Relaxed structures: I4/mcm Ir3Si(110) on Cmc21 ZrGeTe4(010)

3 cells of Ir3Si(110) on 2 of ZrGeTe4(010), with [001] along [100]; the film is strained by +0.4% and +0.0% in the plane and +0.0% along its normal. The learned potential PET-MAD placed the film on the substrate, for up to three pairs of terminations. DFT then relaxed up to 6 Å on each side of the interface, with the rest of the substrate held and the rest of the film rigid, and the same atoms of each slab alone.

The interface (12 Ge, 72 Ir, 24 Si, 48 Te and 12 Zr atoms), relaxed in r2SCAN+rVV10:
168
Lattice="-7.9903 0 0 -3.9951 -11.0912 0 0 0 51.2" pbc="T T F"
Te -7.984 -0.366 6.601
Te -3.989 -0.366 6.601
Te -7.988 -9.011 7.838
Te -3.993 -9.011 7.838
Te -5.997 -3.047 8.195
Te -2.002 -3.047 8.195
Zr -9.986 -11.069 8.721
Zr -5.991 -11.069 8.721
Te -9.989 -6.395 9.84
Te -5.994 -6.395 9.84
Ge -7.992 -3.4 9.956
Ge -3.997 -3.4 9.956
Ge -9.988 -8.96 10.64
Ge -5.993 -8.96 10.64
Te -7.987 -0.834 10.759
Te -3.992 -0.834 10.759
Zr -7.99 -5.539 11.866
Zr -3.995 -5.539 11.866
Te -7.99 -8.571 12.384
Te -3.995 -8.571 12.384
Te -5.993 -3.478 12.716
Te -1.998 -3.478 12.716
Te -9.988 -5.872 14.05
Te -5.993 -5.872 14.05
Te -5.993 -0.327 14.642
Te -1.998 -0.327 14.642
Te -9.988 -9.024 15.976
Te -5.993 -9.024 15.976
Te -7.99 -3.026 16.308
Te -3.995 -3.026 16.308
Zr -7.99 -11.085 16.826
Zr -3.995 -11.085 16.826
Te -7.99 -6.396 17.96
Te -3.995 -6.396 17.96
Ge -5.993 -3.427 18.058
Ge -1.998 -3.427 18.058
Ge -7.99 -8.972 18.761
Ge -3.995 -8.972 18.761
Te -5.993 -0.85 18.86
Te -1.998 -0.85 18.86
Zr -5.993 -5.539 19.993
Zr -1.998 -5.539 19.993
Te -9.988 -8.571 20.512
Te -5.993 -8.571 20.512
Te -7.99 -3.478 20.844
Te -3.995 -3.478 20.844
Te -7.99 -5.872 22.177
Te -3.995 -5.872 22.177
Te -7.99 -0.327 22.77
Te -3.995 -0.327 22.77
Te -7.99 -9.024 24.103
Te -3.995 -9.024 24.103
Te -5.993 -3.026 24.436
Te -1.998 -3.026 24.436
Zr -5.995 -0.052 24.921
Zr -1.966 -0.051 24.963
Ge -3.992 -3.497 26.202
Ge -8.003 -3.364 26.273
Ge -9.361 -9.101 26.784
Ge -6.796 -8.998 26.759
Te -10.162 -6.596 26.813
Te -4.005 -0.871 26.965
Te -7.988 -0.699 26.996
Te -6.197 -6.497 27.262
Te -2.143 -4.223 29.091
Te -10.162 -8.888 29.336
Zr -8.466 -6.552 29.624
Zr -3.81 -6.562 29.619
Te -6.105 -8.859 29.994
Te -6.129 -4.425 29.995
Te -6.1 -1.329 30.055
Te -2.112 -0.894 30.072
Ir -6.119 -6.645 31.273
Ir -10.124 -10.294 31.389
Ir -2.112 -3.053 31.356
Ir -8.141 -8.451 31.748
Ir -4.102 -8.434 31.812
Ir -8.131 -4.839 31.806
Ir -4.096 -4.843 31.789
Ir -8.11 -1.112 31.83
Ir -4.113 -1.105 31.836
Ir -10.118 -6.633 32.041
Ir -6.117 -10.352 32.228
Ir -6.108 -2.945 32.237
Si -8.125 -6.642 33.54
Si -8.122 -10.363 33.579
Si -4.099 -10.334 33.561
Ir -10.085 -8.914 33.589
Ir -6.145 -8.037 33.598
Si -4.11 -6.656 33.576
Ir -6.1 -5.259 33.604
Ir -2.129 -4.372 33.591
Si -8.119 -2.943 33.589
Si -4.096 -2.919 33.584
Ir -2.102 -1.588 33.627
Ir -6.127 -0.615 33.643
Ir -6.106 -10.342 34.969
Ir -10.097 -6.646 34.95
Ir -6.105 -2.958 34.977
Ir -4.117 -8.491 35.414
Ir -8.107 -4.801 35.42
Ir -4.112 -1.101 35.438
Ir -8.107 -8.496 35.457
Ir -4.113 -4.808 35.453
Ir -8.109 -1.11 35.475
Ir -10.111 -10.328 35.93
Ir -6.115 -6.65 35.926
Ir -2.119 -2.967 35.925
Si -4.115 -10.375 37.294
Si -8.102 -10.316 37.286
Ir -6.069 -8.971 37.289
Ir -10.143 -8.023 37.289
Si -8.11 -6.678 37.294
Si -4.107 -6.619 37.286
Ir -2.074 -5.274 37.289
Ir -6.148 -4.325 37.289
Si -4.115 -2.981 37.294
Si -8.102 -2.922 37.286
Ir -6.069 -1.577 37.289
Ir -2.153 -0.628 37.289
Ir -10.099 -10.345 38.654
Ir -6.104 -6.648 38.654
Ir -2.109 -2.951 38.654
Ir -8.104 -8.498 39.107
Ir -4.109 -4.801 39.107
Ir -8.104 -1.104 39.107
Ir -4.109 -8.502 39.168
Ir -8.105 -4.805 39.168
Ir -4.109 -1.108 39.168
Ir -6.112 -10.345 39.622
Ir -10.107 -6.648 39.622
Ir -6.112 -2.951 39.622
Si -4.084 -10.328 40.935
Si -8.079 -6.631 40.935
Si -4.084 -2.934 40.935
Si -8.124 -10.37 40.951
Ir -10.073 -8.965 40.989
Ir -6.132 -8.032 40.99
Si -4.129 -6.673 40.951
Ir -6.078 -5.268 40.989
Ir -2.137 -4.335 40.99
Si -8.124 -2.975 40.951
Ir -2.083 -1.571 40.989
Ir -6.132 -0.638 40.99
Ir -6.094 -10.347 42.352
Ir -10.089 -6.65 42.352
Ir -6.094 -2.953 42.352
Ir -8.098 -8.506 42.834
Ir -4.102 -8.496 42.796
Ir -8.097 -4.799 42.796
Ir -4.103 -4.809 42.834
Ir -8.098 -1.112 42.834
Ir -4.102 -1.102 42.796
Ir -10.1 -10.348 43.385
Ir -6.105 -6.651 43.385
Ir -2.11 -2.954 43.385
Si -4.193 -10.361 44.52
Si -8.004 -10.343 44.508
Si -8.188 -6.664 44.52
Si -4.009 -6.646 44.508
Si -4.193 -2.967 44.52
Si -8.004 -2.949 44.508
Ir -6.079 -8.958 44.651
Ir -10.111 -8.042 44.655
Ir -2.084 -5.261 44.651
Ir -6.115 -4.345 44.655
Ir -6.079 -1.564 44.651
Ir -2.12 -0.648 44.655

The strained slab of I4/mcm Ir3Si(110) alone (72 Ir and 24 Si atoms), relaxed in r2SCAN+rVV10:
96
Lattice="-7.9903 0 0 -3.9951 -11.0912 0 0 0 26.88" pbc="T T F"
Ir -10.877 -10.357 6.875
Ir -6.887 -6.657 6.874
Ir -2.89 -2.959 6.873
Ir -8.07 -9.038 7.12
Ir -4.103 -7.996 7.105
Ir -4.072 -5.341 7.121
Ir -8.105 -4.298 7.101
Ir -8.067 -1.645 7.121
Ir -4.111 -0.6 7.1
Ir -5.539 -10.378 7.312
Ir -9.532 -6.68 7.308
Ir -5.537 -2.984 7.305
Ir -10.052 -8.958 8.902
Ir -6.078 -8.097 8.897
Ir -6.057 -5.262 8.901
Ir -2.084 -4.401 8.897
Ir -2.061 -1.567 8.901
Ir -6.077 -0.706 8.898
Si -8.049 -10.386 9.049
Si -8.047 -2.993 9.05
Si -4.017 -10.37 9.074
Si -8.014 -6.672 9.074
Si -4.054 -6.687 9.051
Si -4.021 -2.975 9.072
Ir -6.07 -10.375 10.312
Ir -10.065 -6.678 10.314
Ir -6.07 -2.981 10.315
Ir -4.086 -8.533 10.748
Ir -8.081 -4.836 10.748
Ir -4.086 -1.139 10.747
Ir -8.081 -8.519 10.775
Ir -4.086 -4.822 10.776
Ir -8.081 -1.125 10.776
Ir -10.08 -10.374 11.263
Ir -6.085 -6.677 11.262
Ir -2.09 -2.98 11.263
Si -4.092 -10.403 12.643
Si -8.079 -10.344 12.635
Ir -6.046 -8.999 12.638
Ir -10.12 -8.051 12.638
Si -8.088 -6.706 12.643
Si -4.084 -6.647 12.635
Ir -2.051 -5.302 12.638
Ir -6.125 -4.354 12.638
Si -8.079 -2.95 12.635
Si -4.092 -3.009 12.643
Ir -6.046 -1.605 12.638
Ir -2.13 -0.657 12.638
Ir -10.076 -10.373 14.003
Ir -6.081 -6.676 14.003
Ir -2.086 -2.979 14.003
Ir -8.082 -8.526 14.456
Ir -4.087 -8.53 14.516
Ir -8.082 -4.833 14.516
Ir -4.087 -4.829 14.456
Ir -8.082 -1.132 14.456
Ir -4.087 -1.136 14.516
Ir -6.089 -10.373 14.971
Ir -10.084 -6.676 14.971
Ir -6.089 -2.979 14.971
Si -8.102 -10.398 16.299
Si -4.062 -10.356 16.283
Ir -10.05 -8.993 16.338
Ir -6.109 -8.06 16.339
Si -8.057 -6.659 16.283
Si -4.107 -6.701 16.299
Ir -6.055 -5.296 16.338
Ir -2.114 -4.363 16.339
Si -8.102 -3.004 16.299
Si -4.062 -2.962 16.283
Ir -2.06 -1.599 16.338
Ir -6.109 -0.666 16.339
Ir -6.071 -10.375 17.701
Ir -10.066 -6.678 17.701
Ir -6.071 -2.981 17.701
Ir -4.079 -8.524 18.145
Ir -8.074 -4.827 18.145
Ir -4.079 -1.13 18.145
Ir -8.075 -8.534 18.183
Ir -4.08 -4.837 18.183
Ir -8.075 -1.14 18.183
Ir -10.078 -10.376 18.734
Ir -6.082 -6.679 18.734
Ir -2.087 -2.982 18.734
Si -7.981 -10.371 19.857
Si -4.171 -10.389 19.869
Si -8.166 -6.692 19.869
Si -3.986 -6.674 19.857
Si -7.981 -2.977 19.857
Si -4.171 -2.995 19.869
Ir -6.057 -8.986 20
Ir -10.088 -8.07 20.004
Ir -2.062 -5.29 20
Ir -6.093 -4.373 20.004
Ir -6.057 -1.592 20
Ir -2.098 -0.676 20.004

The interface (12 Ge, 72 Ir, 24 Si, 48 Te and 12 Zr atoms), relaxed in r2SCAN+rVV10:
168
Lattice="-7.9903 0 0 -3.9951 -11.0912 0 0 0 51.84" pbc="T T F"
Te -7.984 -0.366 6.647
Te -3.989 -0.366 6.647
Te -7.988 -9.011 7.885
Te -3.993 -9.011 7.885
Te -5.997 -3.047 8.242
Te -2.002 -3.047 8.242
Zr -9.986 -11.069 8.768
Zr -5.991 -11.069 8.768
Te -9.989 -6.395 9.887
Te -5.994 -6.395 9.887
Ge -7.992 -3.4 10.003
Ge -3.997 -3.4 10.003
Ge -9.988 -8.96 10.687
Ge -5.993 -8.96 10.687
Te -7.987 -0.834 10.806
Te -3.992 -0.834 10.806
Zr -7.99 -5.539 11.912
Zr -3.995 -5.539 11.912
Te -7.99 -8.571 12.431
Te -3.995 -8.571 12.431
Te -5.993 -3.478 12.763
Te -1.998 -3.478 12.763
Te -9.988 -5.872 14.096
Te -5.993 -5.872 14.096
Te -5.993 -0.327 14.689
Te -1.998 -0.327 14.689
Te -9.988 -9.024 16.022
Te -5.993 -9.024 16.022
Te -7.99 -3.026 16.355
Te -3.995 -3.026 16.355
Zr -7.99 -11.085 16.873
Zr -3.995 -11.085 16.873
Te -7.99 -6.396 18.006
Te -3.995 -6.396 18.006
Ge -5.993 -3.427 18.105
Ge -1.998 -3.427 18.105
Ge -7.99 -8.972 18.808
Ge -3.995 -8.972 18.808
Te -5.993 -0.85 18.907
Te -1.998 -0.85 18.907
Zr -5.993 -5.539 20.04
Zr -1.998 -5.539 20.04
Te -9.988 -8.571 20.558
Te -5.993 -8.571 20.558
Te -7.99 -3.478 20.891
Te -3.995 -3.478 20.891
Te -7.99 -5.872 22.224
Te -3.995 -5.872 22.224
Te -7.99 -0.327 22.817
Te -3.995 -0.327 22.817
Te -7.99 -9.024 24.15
Te -3.995 -9.024 24.15
Te -5.993 -3.026 24.482
Te -1.998 -3.026 24.482
Zr -5.981 -11.065 24.939
Zr -10.006 -11.051 24.956
Ge -4.022 -3.549 26.227
Ge -7.977 -3.386 26.237
Te -5.971 -6.396 26.696
Te -9.974 -6.462 26.77
Te -4 -0.941 26.836
Te -7.985 -0.827 26.949
Ge -5.792 -9.134 27.07
Ge -10.067 -9.129 27.173
Zr -7.909 -4.991 28.554
Zr -4.195 -5.154 28.702
Te -7.87 -9.71 28.815
Te -2.164 -2.978 29.107
Te -3.899 -9.426 29.248
Te -5.986 -2.893 29.362
Te -6.687 -7.22 30.02
Te -9.768 -6.567 30.105
Ir -4.221 -7.148 30.635
Ir -8.192 -3.475 30.911
Ir -5.857 -4.941 31.021
Ir -8.217 -10.785 31.097
Ir -10.177 -8.914 31.317
Ir -2.196 -1.508 31.286
Ir -6.221 -7.527 32.539
Ir -6.121 -10.292 32.584
Ir -10.233 -6.497 32.605
Ir -2.207 -3.756 32.62
Ir -6.217 -2.815 32.62
Si -8.19 -1.432 32.602
Ir -6.266 -0.092 32.645
Si -8.138 -8.93 32.702
Si -4.209 -8.873 32.713
Si -8.218 -5.103 32.687
Si -4.174 -5.114 32.688
Si -4.238 -1.528 32.68
Ir -6.212 -5.165 33.932
Ir -10.181 -8.848 34.002
Ir -2.189 -1.468 34.002
Ir -8.2 -10.725 34.442
Ir -8.205 -6.998 34.392
Ir -4.219 -3.312 34.439
Ir -4.223 -10.708 34.479
Ir -4.243 -7.026 34.461
Ir -8.216 -3.315 34.478
Ir -6.227 -8.859 34.928
Ir -2.234 -5.174 34.949
Ir -6.223 -1.473 34.954
Ir -10.204 -10.229 36.309
Si -8.204 -8.857 36.325
Si -4.222 -8.873 36.315
Ir -10.199 -7.507 36.3
Ir -6.246 -6.531 36.298
Si -8.22 -5.161 36.316
Si -4.227 -5.191 36.335
Ir -6.204 -3.814 36.3
Ir -2.229 -2.842 36.316
Si -8.219 -1.462 36.343
Si -4.227 -1.496 36.342
Ir -2.234 -0.112 36.307
Ir -6.214 -8.871 37.676
Ir -2.219 -5.173 37.676
Ir -6.214 -1.477 37.676
Ir -8.215 -10.72 38.129
Ir -4.22 -7.024 38.129
Ir -8.215 -3.326 38.129
Ir -4.22 -10.725 38.19
Ir -8.215 -7.027 38.19
Ir -4.22 -3.33 38.19
Ir -10.217 -8.87 38.644
Ir -6.222 -5.173 38.644
Ir -2.227 -1.476 38.644
Ir -6.258 -10.245 40.008
Si -4.225 -8.9 40.012
Si -8.212 -8.841 40.004
Ir -6.179 -7.496 40.008
Ir -10.253 -6.548 40.008
Si -8.22 -5.203 40.012
Si -4.217 -5.144 40.004
Ir -2.184 -3.799 40.008
Ir -6.258 -2.851 40.008
Si -4.225 -1.506 40.012
Si -8.212 -1.447 40.004
Ir -6.179 -0.102 40.008
Ir -10.207 -8.872 41.361
Ir -6.212 -5.175 41.361
Ir -2.217 -1.478 41.361
Ir -4.219 -10.715 41.782
Ir -8.215 -7.018 41.782
Ir -4.219 -3.321 41.782
Ir -8.214 -10.727 41.919
Ir -4.219 -7.03 41.919
Ir -8.214 -3.333 41.919
Ir -6.222 -8.871 42.314
Ir -2.227 -5.174 42.314
Ir -6.222 -1.477 42.314
Ir -10.213 -10.247 43.689
Si -8.245 -8.926 43.718
Si -4.184 -8.826 43.709
Ir -10.206 -7.501 43.688
Ir -6.218 -6.55 43.689
Si -4.25 -5.229 43.718
Si -8.18 -5.129 43.709
Ir -6.211 -3.804 43.688
Ir -2.223 -2.853 43.689
Si -8.245 -1.532 43.718
Si -4.184 -1.432 43.709
Ir -2.216 -0.107 43.688
Ir -6.213 -8.873 44.98
Ir -2.218 -5.176 44.98
Ir -6.213 -1.479 44.98
Ir -4.218 -10.725 45.24
Ir -8.213 -7.028 45.24
Ir -4.218 -3.331 45.24

The strained slab of I4/mcm Ir3Si(110) alone (72 Ir and 24 Si atoms), relaxed in r2SCAN+rVV10:
96
Lattice="-7.9903 0 0 -3.9951 -11.0912 0 0 0 28" pbc="T T F"
Ir -8.209 -10.727 6.942
Ir -4.214 -7.03 6.942
Ir -8.209 -3.332 6.942
Ir -10.207 -8.878 7.174
Ir -6.21 -5.181 7.174
Ir -2.216 -1.483 7.174
Ir -6.195 -10.251 8.439
Ir -6.229 -7.504 8.44
Ir -10.189 -6.554 8.439
Ir -2.233 -3.807 8.44
Ir -6.195 -2.857 8.439
Ir -6.229 -0.11 8.44
Si -8.176 -8.855 8.473
Si -4.249 -8.902 8.471
Si -8.243 -5.205 8.47
Si -4.18 -5.158 8.473
Si -8.175 -1.46 8.473
Si -4.249 -1.508 8.471
Ir -10.209 -8.877 9.822
Ir -6.214 -5.18 9.822
Ir -2.219 -1.483 9.822
Ir -4.215 -10.727 10.246
Ir -8.21 -7.03 10.246
Ir -4.215 -3.333 10.246
Ir -8.21 -10.724 10.335
Ir -4.215 -7.027 10.335
Ir -8.21 -3.329 10.336
Ir -6.211 -8.877 10.796
Ir -2.216 -5.18 10.797
Ir -6.211 -1.483 10.797
Ir -10.219 -10.239 12.141
Ir -10.197 -7.516 12.141
Ir -6.224 -6.542 12.141
Ir -6.201 -3.819 12.141
Ir -2.229 -2.844 12.141
Ir -2.206 -0.122 12.141
Si -8.207 -8.873 12.168
Si -4.216 -8.882 12.166
Si -8.211 -5.185 12.166
Si -4.212 -5.176 12.168
Si -8.207 -1.479 12.169
Si -4.216 -1.488 12.166
Ir -6.21 -8.876 13.516
Ir -2.215 -5.179 13.516
Ir -6.21 -1.482 13.516
Ir -8.21 -10.726 13.969
Ir -4.216 -10.73 14.03
Ir -8.211 -7.033 14.03
Ir -4.215 -7.029 13.969
Ir -8.21 -3.332 13.969
Ir -4.215 -3.336 14.03
Ir -10.213 -8.876 14.485
Ir -6.218 -5.179 14.485
Ir -2.223 -1.482 14.485
Ir -6.254 -10.251 15.848
Si -8.208 -8.847 15.845
Ir -6.175 -7.502 15.848
Ir -10.249 -6.553 15.848
Si -4.213 -5.15 15.845
Ir -2.18 -3.805 15.848
Ir -6.254 -2.856 15.848
Si -8.208 -1.453 15.845
Ir -6.175 -0.108 15.848
Si -4.221 -8.905 15.852
Si -8.216 -5.208 15.852
Si -4.221 -1.511 15.852
Ir -10.203 -8.877 17.201
Ir -6.207 -5.18 17.201
Ir -2.212 -1.483 17.201
Ir -4.215 -10.721 17.622
Ir -8.21 -7.024 17.622
Ir -4.215 -3.327 17.622
Ir -8.209 -10.732 17.759
Ir -4.214 -7.035 17.759
Ir -8.209 -3.338 17.759
Ir -6.218 -8.877 18.155
Ir -2.223 -5.18 18.155
Ir -6.218 -1.483 18.155
Ir -10.209 -10.253 19.529
Si -4.18 -8.832 19.55
Ir -10.201 -7.506 19.529
Ir -6.213 -6.556 19.529
Si -8.175 -5.135 19.55
Ir -6.206 -3.809 19.529
Ir -2.218 -2.859 19.529
Si -4.18 -1.438 19.55
Ir -2.211 -0.112 19.529
Si -8.241 -8.932 19.558
Si -4.245 -5.235 19.558
Si -8.241 -1.538 19.558
Ir -6.208 -8.879 20.82
Ir -2.213 -5.182 20.82
Ir -6.208 -1.485 20.82
Ir -4.213 -10.731 21.08
Ir -8.209 -7.034 21.08
Ir -4.213 -3.337 21.08
